Relaxed surfaces of LiGaGeO4 (P4122)

Miller indices refer to the conventional cell with roughly a = 5.8 Å, c = 8.2 Å. A slab's termination, or an adsorbate's site, needn't be the most stable one. Unless it was free, the lattice is the bulk crystal's, which may come from another functional.

A (001) slab (8 Ga, 8 Ge, 8 Li and 32 O atoms), relaxed in r2SCAN with the first 22 atoms held:
56
Lattice="5.7434 0 0 0 5.7434 0 0 0 30.2576" pbc="T T F"
Ge 4.267 1.476 12.141
O 5.723 1.489 13.115
O 2.814 4.244 13.098
Li 1.267 0 13.152
O 2.814 1.5 13.207
Ga 1.311 2.872 13.152
O 5.723 4.254 13.19
Ge 4.267 4.267 14.164
O 1.5 2.814 15.12
O 4.254 5.723 15.137
Li 0 1.267 15.175
Ga 2.872 1.311 15.175
O 4.244 2.814 15.229
O 1.489 5.723 15.213
Ge 1.476 4.267 16.186
O 2.93 1.5 17.143
Li 4.476 0 17.197
O 0.021 1.489 17.235
Ga 4.433 2.872 17.197
O 0.021 4.254 17.16
O 2.93 4.244 17.252
Ge 1.476 1.476 18.209
O 1.607 0.022 6.987
Li 0.133 1.442 6.999
O 1.443 2.881 6.963
O 4.262 2.2 7.162
Ga 2.628 1.514 7.315
Ge 1.494 4.303 7.98
O 5.72 4.315 8.892
Ga 4.478 2.845 8.955
O 2.954 4.235 9.07
O 2.878 1.429 9.197
O 0.057 1.464 9.187
Li 4.484 0.061 9.273
Ge 1.445 1.429 10.228
O 4.253 2.916 11.033
Ga 2.886 4.385 11.103
O 1.47 5.686 11.143
O 1.481 2.933 11.203
Li 5.724 4.418 11.159
O 4.256 5.741 11.193
O 1.496 0.035 19.2
O 4.249 2.945 19.18
O 1.484 2.95 19.234
Li 0.013 4.496 19.227
Ga 2.888 4.454 19.226
O 4.27 0.029 19.3
Ge 4.23 1.492 20.283
Ga 1.351 2.772 21.138
O 2.796 4.251 21.199
Li 1.343 0.051 21.332
O 2.801 1.546 21.329
O 5.699 1.496 21.256
O 0.065 4.21 21.403
Ge 4.267 4.104 22.264
O 4.014 4.006 23.862

A (001) slab (16 Ga, 16 Ge, 16 Li and 64 O atoms), relaxed in r2SCAN:
112
Lattice="8.1224 0 0 0 8.1224 0 0 0 30.2409" pbc="T T F"
O 4.855 7.514 6.129
O 3.438 2.331 6.599
Ge 4.129 0.829 6.791
Li 3.404 4.133 7.2
O 3.041 7.653 7.823
O 7.108 3.134 7.916
O 5.079 5.077 7.939
O 0.936 1.196 8.038
Ga 4.81 6.866 7.989
Li 7.131 1.226 8.092
O 1.666 4.562 8.068
O 5.353 0.73 8.171
Ga 0.806 3.011 8.188
Ge 1.967 0.198 9.039
Ge 6.12 4.107 8.977
Ga 1.224 5.205 9.832
O 0.996 7.111 9.843
O 5.072 3.064 9.944
Ga 5.15 1.131 10.02
O 7.216 5.155 9.982
O 5.03 7.158 9.972
O 3.087 1.136 10.101
O 7.082 1.096 10.144
O 0.975 3.12 10.115
Li 3.132 3.286 10.218
O 3.06 5.179 10.22
Li 7.164 7.277 10.203
Ge 4.085 6.194 11.146
Ge 8.095 2.099 11.156
O 4.984 1.042 11.998
O 0.926 5.136 11.973
Ga 7.075 5.197 12.029
O 1.037 1.06 12.079
Ga 2.954 1.16 12.096
Li 4.97 3.209 12.087
O 5.159 5.167 12.071
O 7.056 7.132 12.119
Li 0.921 7.213 12.1
O 2.997 3.071 12.158
O 7.075 3.182 12.152
O 3.046 7.267 12.154
Ge 6.034 0.052 13.09
Ge 1.953 4.144 13.071
O 7.125 5.049 14.042
O 2.992 5.168 14.049
Li 0.888 0.941 14.117
O 3.053 0.984 14.064
O 7.046 1.101 14.06
Ga 7.008 3.031 14.121
O 0.923 3.113 14.145
Li 4.973 5.019 14.09
O 1.037 7.111 14.148
Ga 2.95 7.087 14.128
O 5.096 3.05 14.152
O 4.991 7.168 14.158
Ge 4.063 2.027 15.125
Ge 8.12 6.088 15.115
Ga 1.111 3.026 16.113
O 3.024 3.05 16.093
O 7.193 3.107 16.083
Li 3.173 5.002 16.124
Ga 5.176 7.092 16.12
O 7.088 7.111 16.089
O 3.139 7.174 16.096
O 5.059 0.988 16.199
Li 7.21 0.958 16.151
O 1.07 1.107 16.192
O 1.009 5.046 16.177
O 5.138 5.162 16.181
Ge 2.108 0.083 17.17
Ge 6.15 4.113 17.15
O 5.127 3.07 18.122
O 1.015 3.206 18.087
Li 3.14 3.152 18.141
Ga 1.107 5.221 18.145
O 1.064 7.132 18.083
O 5.109 7.244 18.089
Ga 5.108 1.135 18.211
O 7.024 1.105 18.17
O 3.025 5.122 18.161
O 7.2 5.103 18.243
Li 7.214 7.27 18.154
O 3.135 1.074 18.268
Ge 8.099 2.133 19.095
Ge 4.089 6.161 19.085
O 1.001 1.118 20.021
Li 5.019 3.216 20.038
Li 0.929 7.347 20.023
O 0.974 5.197 20.14
O 5.102 5.157 20.096
O 3.086 7.181 20.126
Ga 7.033 5.192 20.221
O 4.968 1.094 20.259
O 7.154 3.097 20.269
O 7.112 7.125 20.297
Ga 2.838 1.144 20.409
O 3.065 3.05 20.398
Ge 2.094 4.26 21.202
Ge 6.063 0.045 21.264
O 6.831 4.791 22.069
Li 5.052 5.287 22.149
Ga 3.255 7.072 22.053
O 2.395 0.501 22.173
O 3.125 5.257 22.203
O 7.105 1.016 22.302
Ga 7.374 2.805 22.252
O 5.076 7.195 22.325
O 1.02 3.592 22.418
Li 0.657 0.072 23.041
Ge 8.055 4.89 23.45
O 0.623 6.392 23.642
O 7.329 3.452 24.112

A (001) slab (8 Ga, 8 Ge, 8 Li and 32 O atoms), relaxed in r2SCAN with the first 21 atoms held:
56
Lattice="5.7434 0 0 0 5.7434 0 0 0 29.284" pbc="T T F"
Ge 4.267 1.476 12.141
O 5.723 1.489 13.115
O 2.814 4.244 13.098
Li 1.267 0 13.152
O 2.814 1.5 13.207
Ga 1.311 2.872 13.152
O 5.723 4.254 13.19
Ge 4.267 4.267 14.164
O 1.5 2.814 15.12
O 4.254 5.723 15.137
Li 0 1.267 15.175
Ga 2.872 1.311 15.175
O 4.244 2.814 15.229
O 1.489 5.723 15.213
Ge 1.476 4.267 16.186
O 2.93 1.5 17.143
Li 4.476 0 17.197
O 0.021 1.489 17.235
Ga 4.433 2.872 17.197
O 0.021 4.254 17.16
O 2.93 4.244 17.252
O 4.17 1.373 6.548
Li 0.119 1.473 7.038
O 1.486 2.842 6.986
O 1.442 5.694 7.041
O 4.382 2.757 7.128
Ga 2.533 1.385 7.262
Ge 1.464 4.245 8.018
Ga 4.454 2.868 9.049
O 0.003 4.283 9.018
O 2.906 1.459 9.122
O 2.94 4.261 9.106
Li 4.497 0.034 9.224
O 0.042 1.467 9.165
Ge 1.457 1.451 10.182
O 4.242 2.918 11.05
Ga 2.876 4.411 11.106
Li 5.741 4.445 11.129
O 1.483 5.731 11.131
O 4.256 0.01 11.179
O 1.491 2.931 11.192
Ge 1.476 1.46 18.189
O 1.494 0.026 19.191
O 1.488 2.931 19.217
O 4.254 2.943 19.181
Ga 2.898 4.448 19.24
Li 0.004 4.486 19.228
O 4.267 0.04 19.303
Ge 4.231 1.499 20.294
Ga 1.348 2.788 21.109
Li 1.324 0.04 21.221
O 2.791 4.243 21.198
O 5.703 1.488 21.274
O 2.803 1.545 21.355
O 0.053 4.188 21.416
Ge 4.263 4.143 22.374

A (112) slab (16 Ga, 16 Ge, 16 Li and 64 O atoms), relaxed in r2SCAN:
112
Lattice="8.1224 0 0 0 11.4642 0 0 0 25.7227" pbc="T T F"
O 0.929 6.074 7.056
Li 7.349 9.35 7.064
O 1.101 2.419 7.449
O 4.384 6.797 7.382
Ga 2.601 6.64 7.455
O 5.605 9.591 7.523
O 2.106 8.481 7.575
O 0.375 10.894 7.734
Ge 0.313 1.133 8.399
O 2.948 4.899 8.36
O 7.231 7.775 8.394
Ge 8.083 6.223 8.501
Ga 5.364 7.857 8.459
Ge 1.632 9.816 8.517
Ge 2.067 3.418 8.568
O 6.995 4.869 8.575
Li 4.987 5.105 8.58
O 3.025 10.921 8.619
O 6.91 1.898 8.667
Ga 4.832 10.591 8.741
O 3.305 2.223 8.805
Li 5.1 2.179 8.801
Ga 7.053 3.483 9.9
O 5.013 0.541 9.968
O 1.097 0.802 9.958
Ga 2.984 0.845 10.004
O 0.938 3.573 10.007
O 1.056 6.397 9.984
O 5.186 6.532 9.964
O 4.949 9.182 9.972
Li 7.133 9.191 9.993
O 0.932 9.364 10.049
O 5.142 3.605 10.108
Li 3.304 6.232 10.187
Ga 1.074 7.885 11.29
Ge 6.069 0.687 11.446
O 7.041 2.127 11.403
Ga 1.102 4.896 11.45
O 3.028 4.885 11.439
O 7.229 4.931 11.37
Ge 6.165 6.373 11.402
O 2.97 7.851 11.364
O 7.197 7.871 11.428
O 7.029 10.686 11.405
Li 0.872 10.838 11.351
O 3.045 10.792 11.449
O 3.102 2.017 11.537
Li 0.879 2.068 11.528
Ge 4.11 3.513 11.51
Ge 3.988 9.261 11.472
O 1.019 6.414 12.704
O 5.134 6.329 12.822
Li 3.114 6.441 12.832
O 0.954 9.223 12.817
O 5.089 9.244 12.826
Ga 7.031 9.318 12.771
O 1.028 0.679 12.897
O 5.015 0.701 12.906
Li 7.175 3.483 12.891
O 1.073 3.595 12.9
Ga 2.97 0.606 12.951
O 5.081 3.51 13.019
Ge 0.049 6.411 14.213
Li 4.941 7.856 14.195
O 7.163 7.907 14.186
Ge 8.049 0.663 14.251
O 3.136 2.053 14.294
Ge 2.104 3.551 14.321
Ga 5.163 5.028 14.273
O 7.089 5.038 14.284
O 2.98 7.797 14.32
Ge 2.008 9.237 14.276
O 7.106 10.596 14.274
O 2.967 10.702 14.318
Ga 5.136 2.039 14.433
O 7.031 2.073 14.359
O 3.168 4.993 14.353
Li 4.933 10.55 14.372
Li 7.366 3.692 15.536
O 1.081 6.319 15.615
O 4.993 0.56 15.674
Li 3.072 0.733 15.729
O 5.117 3.527 15.739
O 4.999 6.351 15.716
Ga 7.045 9.079 15.719
O 0.888 0.742 15.75
O 1.125 3.391 15.759
Ga 2.992 6.441 15.823
O 5.159 9.121 15.765
O 0.952 9.383 15.755
Li 1.039 7.745 16.922
O 7.366 7.701 16.918
Ga 0.771 10.797 16.982
Li 0.926 4.819 17.143
O 2.933 5.054 17.147
O 2.849 8.026 17.056
O 7.087 10.467 17.104
Ge 5.694 0.108 17.206
Ge 4.022 3.7 17.222
Ge 6.129 6.506 17.155
Ga 1.303 2.067 17.264
O 3.17 2.148 17.329
Ge 4.374 8.791 17.324
O 7.009 5.025 17.363
O 4.436 10.494 17.989
O 6.168 1.443 18.148
O 1.543 0.333 18.199
O 0.323 3.127 18.341
Ga 6.662 3.284 18.268
O 5.162 7.505 18.273
Li 3.288 0.574 18.659
O 4.99 3.85 18.666

A (100) slab (8 Ga, 8 Ge, 8 Li and 32 O atoms), relaxed in r2SCAN:
56
Lattice="5.7434 0 0 0 8.0904 0 0 0 25.6626" pbc="T T F"
O 0.832 5.827 7.018
O 3.538 6.485 7.207
Li 4.13 4.661 7.359
Ga 1.793 7.192 7.74
O 2.609 3.699 8.027
O 0.215 0.14 8.274
O 5.468 3.681 8.271
Ge 1.121 4.652 8.297
O 2.984 0.508 8.362
Ge 4.416 7.383 8.421
Li 0.061 2.029 8.924
Ga 3.014 2.281 9.066
O 1.593 5.977 9.571
O 4.364 6.408 9.875
Li 1.265 0.21 10.128
O 4.411 1.875 10.132
O 1.516 2.086 10.123
Li 0.027 6.023 11.133
Ga 2.921 6.036 11.066
O 2.907 4.095 11.409
O 0.041 0.008 11.523
O 0.052 4.05 11.453
O 2.797 8.006 11.474
Ge 4.294 0.919 11.578
Ge 1.446 3.049 11.583
Ga 4.393 3.995 12.721
O 4.24 5.999 12.672
O 1.525 6.089 12.698
Ga 1.35 8.04 12.941
O 1.503 1.954 12.991
O 4.219 2.044 12.965
O 5.702 4.053 14.139
Ge 1.449 4.964 14.085
Ge 4.297 7.094 14.079
O 5.692 0.005 14.209
O 2.946 3.96 14.189
O 2.837 0.049 14.254
Li 5.716 1.978 14.529
Ga 2.822 1.991 14.597
Li 4.479 4.255 15.535
O 1.332 5.92 15.531
O 4.228 6.131 15.539
O 1.379 2.363 15.788
O 4.151 1.932 16.092
Ga 2.729 6.326 16.596
Li 5.683 6.074 16.738
Ge 1.327 3.338 17.242
O 2.76 4.554 17.3
Ge 4.622 0.607 17.366
O 5.528 4.185 17.389
O 0.275 7.727 17.392
O 3.135 7.744 17.636
Ga 3.951 3.147 17.923
Li 1.613 0.616 18.303
O 2.206 2.44 18.455
O 4.912 1.782 18.644

A (111) slab (12 Ga, 12 Ge, 12 Li and 48 O atoms), relaxed in r2SCAN with the first 34 atoms held:
84
Lattice="8.1224 0 0 4.0612 9.0525 0 0 0 25.1026" pbc="T T F"
O 5.072 1.313 10.66
Li 7.226 1.377 10.654
O 7.055 5.826 10.724
O 1.068 1.28 10.764
O 3.05 5.763 10.813
Li 9.018 5.796 10.867
Ge 6.035 4.49 11.215
O 3.05 3.218 11.616
Li 9.018 3.185 11.562
O 7.055 3.155 11.706
O 9.19 7.701 11.665
Li 7.226 7.604 11.775
O 5.072 7.667 11.77
Ge 4.061 1.797 12.071
Ga 1.104 0.452 12.497
O 3.023 0.47 12.546
O 7.193 0.459 12.604
O 9.161 4.949 12.639
O 4.99 4.989 12.596
Ga 2.957 4.899 12.655
Ge 10.21 8.106 13.029
O 5.099 2.21 13.419
Ga 7.019 2.26 13.404
O 9.052 2.17 13.462
O 3.132 6.7 13.455
O 7.084 6.689 13.513
Ga 5.165 6.707 13.562
Ge 8.122 5.362 13.988
O 5.072 8.544 14.289
Li 7.226 8.608 14.284
O 7.111 3.941 14.443
O 2.994 4.004 14.353
O 9.19 8.51 14.394
Li 4.957 3.974 14.497
O 10.862 7.333 6.727
O 9.078 4.674 6.946
Li 4.395 7.881 7.418
Ge 10.068 6.069 7.507
Li 7.225 0.922 7.696
O 1 0.536 7.937
O 6.796 5.348 7.987
O 5.365 0.665 8.143
O 3.217 5.061 8.201
Li 4.995 5.218 8.211
Ge 8.024 4.109 8.257
O 7.021 2.68 8.42
O 8.98 6.813 8.876
O 3.131 2.286 8.985
Ga 5.139 2.258 8.95
O 5.066 6.942 9.022
Ga 6.98 6.792 9.08
Ge 2.007 0.896 9.252
Ga 9.267 8.574 9.59
Ga 2.854 4.044 9.663
O 9.073 4.087 9.744
O 7.209 8.571 9.69
O 5.004 3.976 9.869
O 11.129 8.557 9.955
Ge 3.994 7.212 10.351
Ge 2.06 2.593 14.703
Li 4.967 1.301 15.198
O 3.032 1.306 15.315
Li 3.125 5.969 15.32
O 7.143 1.312 15.406
O 5.159 5.857 15.437
O 9.141 5.892 15.405
Ge 4.186 8.969 15.816
O 9.136 2.988 16.117
Ga 9.16 7.838 16.143
Ga 7.114 3.002 16.153
O 5.225 3.164 16.329
O 11.145 7.722 16.376
Ga 9.25 4.67 16.813
Ge 6.252 5.864 16.834
O 7.33 7.194 16.889
O 4.705 0.258 17.124
O 1.212 0.213 17.16
Ga 2.99 0.886 17.161
O 7.455 4.5 17.269
O 2.781 5.056 17.354
Ge 4.13 3.842 17.546
Li 3.649 6.68 17.855
O 5.105 5.309 18.131
O 3.241 2.496 18.176
